Relaxed surfaces of Zn2NCl (Pna21)

Miller indices refer to the conventional cell with roughly a = 6.1 Å, b = 7.4 Å, c = 5.9 Å. A slab's termination, or an adsorbate's site, needn't be the most stable one. Unless it was free, the lattice is the bulk crystal's, which may come from another functional.

A (100) slab (8 Cl, 8 N and 16 Zn atoms), relaxed in r2SCAN:
32
Lattice="5.9503 0 0 0 7.4113 0 0 0 24.4556" pbc="T T F"
Cl 3.143 6.639 7.022
N 2.915 2.764 7.076
Zn 4.434 3.629 7.517
Zn 1.544 3.86 7.532
Zn 5.325 6.363 7.531
N 5.899 4.647 8.049
Cl 0.123 0.963 8.054
Zn 2.868 1.416 8.363
Zn 5.786 4.774 10.008
N 3.035 0.906 10.208
Cl 3.172 4.55 10.364
Zn 4.607 0.05 10.653
Zn 1.652 7.191 10.708
N 0.063 6.353 11.127
Cl 0.188 2.777 11.177
Zn 2.881 2.399 11.42
Zn 5.856 6.105 13.036
N 3.038 2.647 13.329
Cl 3.163 6.482 13.279
Zn 4.627 3.485 13.748
Zn 1.632 3.756 13.803
Cl 0.197 0.844 14.092
N 0.06 4.611 14.248
Zn 2.811 1.069 14.448
Zn 5.843 5.122 16.092
N 2.924 0.941 16.407
Cl 3.099 4.669 16.402
Zn 4.52 0.154 16.924
Zn 2.349 2.658 16.925
Zn 1.459 7.334 16.939
Cl 0.168 2.933 17.433
N 5.89 6.469 17.38

A (110) slab (12 Cl, 12 N and 24 Zn atoms), relaxed in r2SCAN with the first 18 atoms held:
48
Lattice="5.9503 0 0 0 9.6092 0 0 0 27.7329" pbc="T T F"
Zn 5.745 5.457 11.328
Cl 3.028 5.252 11.687
Zn 2.77 1.506 12.363
Cl 0.053 1.114 12.495
Cl 3.028 8.742 12.773
Zn 5.745 8.351 12.905
Cl 0.053 4.604 13.58
Zn 2.77 4.4 13.94
N 2.973 2.487 13.998
Zn 4.618 2.155 14.788
N 5.948 7.931 14.772
Zn 1.643 7.092 14.948
Zn 4.618 6.658 15.037
Zn 1.643 1.985 15.197
N 2.973 5.819 15.213
N 5.948 1.653 15.987
Zn 5.745 9.35 16.046
Cl 3.028 9.146 16.405
Cl 2.692 1.587 7.108
Cl 0.488 6.705 7.321
Cl 3.481 4.986 7.451
Zn 2.657 6.968 8.105
Zn 5.573 4.936 8.41
Zn 2.661 0.525 9.031
Cl 5.855 0.56 9.11
N 3.047 8.242 9.39
N 5.909 4.006 10.001
Zn 4.817 8.209 10.058
Zn 4.59 2.636 10.161
Zn 1.561 3.066 10.152
N 2.921 1.865 10.49
Zn 1.813 7.755 10.731
N 0.056 7.362 11.27
Cl 0.114 4.96 17.108
Zn 2.766 5.466 17.104
Zn 5.675 2.614 17.609
Cl 3.093 3.126 17.587
Cl 5.916 8.516 18.32
Zn 2.86 8.413 18.716
N 2.867 6.482 18.755
N 5.839 2.173 19.516
Zn 1.334 6.117 19.723
Zn 4.399 6.104 19.707
Zn 1.408 1.14 19.758
Zn 4.336 1.126 19.812
N 2.865 0.129 20.051
Zn 5.843 3.831 20.291
N 5.836 5.59 20.72

A (011) slab (12 Cl, 12 N and 24 Zn atoms), relaxed in r2SCAN with the first 18 atoms held:
48
Lattice="6.1164 0 0 0 9.5044 0 0 0 27.8597" pbc="T T F"
Zn 3.162 3.763 11.61
Zn 6.012 8.515 11.61
Cl 5.593 2.383 12.279
Cl 3.582 7.135 12.279
N 2.556 3.827 13.368
Zn 0.671 4.176 13.387
N 0.502 8.579 13.368
Zn 2.388 8.928 13.387
Zn 5.446 0.381 14.156
Zn 2.954 2.205 14.175
Zn 3.729 5.133 14.156
Zn 0.104 6.957 14.175
N 3.56 0.475 14.492
N 5.615 5.227 14.492
Cl 0.524 1.85 15.666
Cl 2.535 6.602 15.666
Zn 3.162 0.037 16.25
Zn 6.012 4.789 16.25
Cl 4.856 4.903 6.551
Zn 5.508 3.022 7.349
Cl 3.795 1.383 7.351
N 2.793 7.127 8.436
N 0.588 2.556 8.752
Zn 2.499 2.595 8.984
Zn 3.255 5.47 9.032
Zn 1.245 7.704 9.147
Zn 4.172 8.085 9.127
Zn 0.146 0.858 9.276
N 5.842 8.628 9.746
N 3.691 3.858 9.832
Zn 5.612 3.603 9.99
Cl 2.622 0.716 10.853
Cl 0.533 5.44 10.99
Cl 3.629 3.374 16.786
Cl 5.647 8.043 17
Zn 2.464 5.138 17.779
N 0.563 4.81 17.99
N 2.799 0.045 18.092
Zn 1.106 0.611 18.631
Zn 3.138 7.823 18.645
Zn 4.306 0.961 18.726
Zn 5.495 6.088 18.829
Zn 0.189 3.216 18.864
N 3.585 6.107 19.081
N 5.863 1.535 19.412
Zn 2.402 5.601 20.472
Cl 0.694 7.26 20.478
Cl 1.724 3.733 21.275

A (010) slab (8 Cl, 8 N and 16 Zn atoms), relaxed in r2SCAN:
32
Lattice="5.9503 0 0 0 6.1164 0 0 0 27.5346" pbc="T T F"
N 2.919 5.66 7.148
Cl 0.233 3.271 7.226
Zn 2.43 3.921 7.529
Zn 4.431 6.105 8.042
Zn 1.519 0.229 8.113
N 5.898 0.494 9.064
Cl 3.085 2.452 9.129
Zn 5.809 2.355 9.473
Zn 5.845 5.436 10.579
N 0.061 3.561 10.939
Cl 3.068 5.55 11.096
Zn 1.683 3.172 11.757
Zn 4.656 2.99 12.086
Cl 0.108 0.524 12.698
N 3.036 2.556 12.873
Zn 2.862 0.66 13.133
Zn 2.862 3.718 14.401
N 3.036 5.614 14.662
Cl 0.108 3.583 14.836
Zn 4.656 6.048 15.448
Zn 1.683 0.114 15.778
Cl 3.068 2.491 16.439
N 0.061 0.503 16.596
Zn 5.845 2.378 16.955
Zn 5.809 5.413 18.062
Cl 3.085 5.51 18.405
N 5.898 3.552 18.471
Zn 1.519 3.287 19.422
Zn 4.431 3.047 19.492
Zn 2.43 0.863 20.005
Cl 0.233 0.213 20.309
N 2.919 2.602 20.387
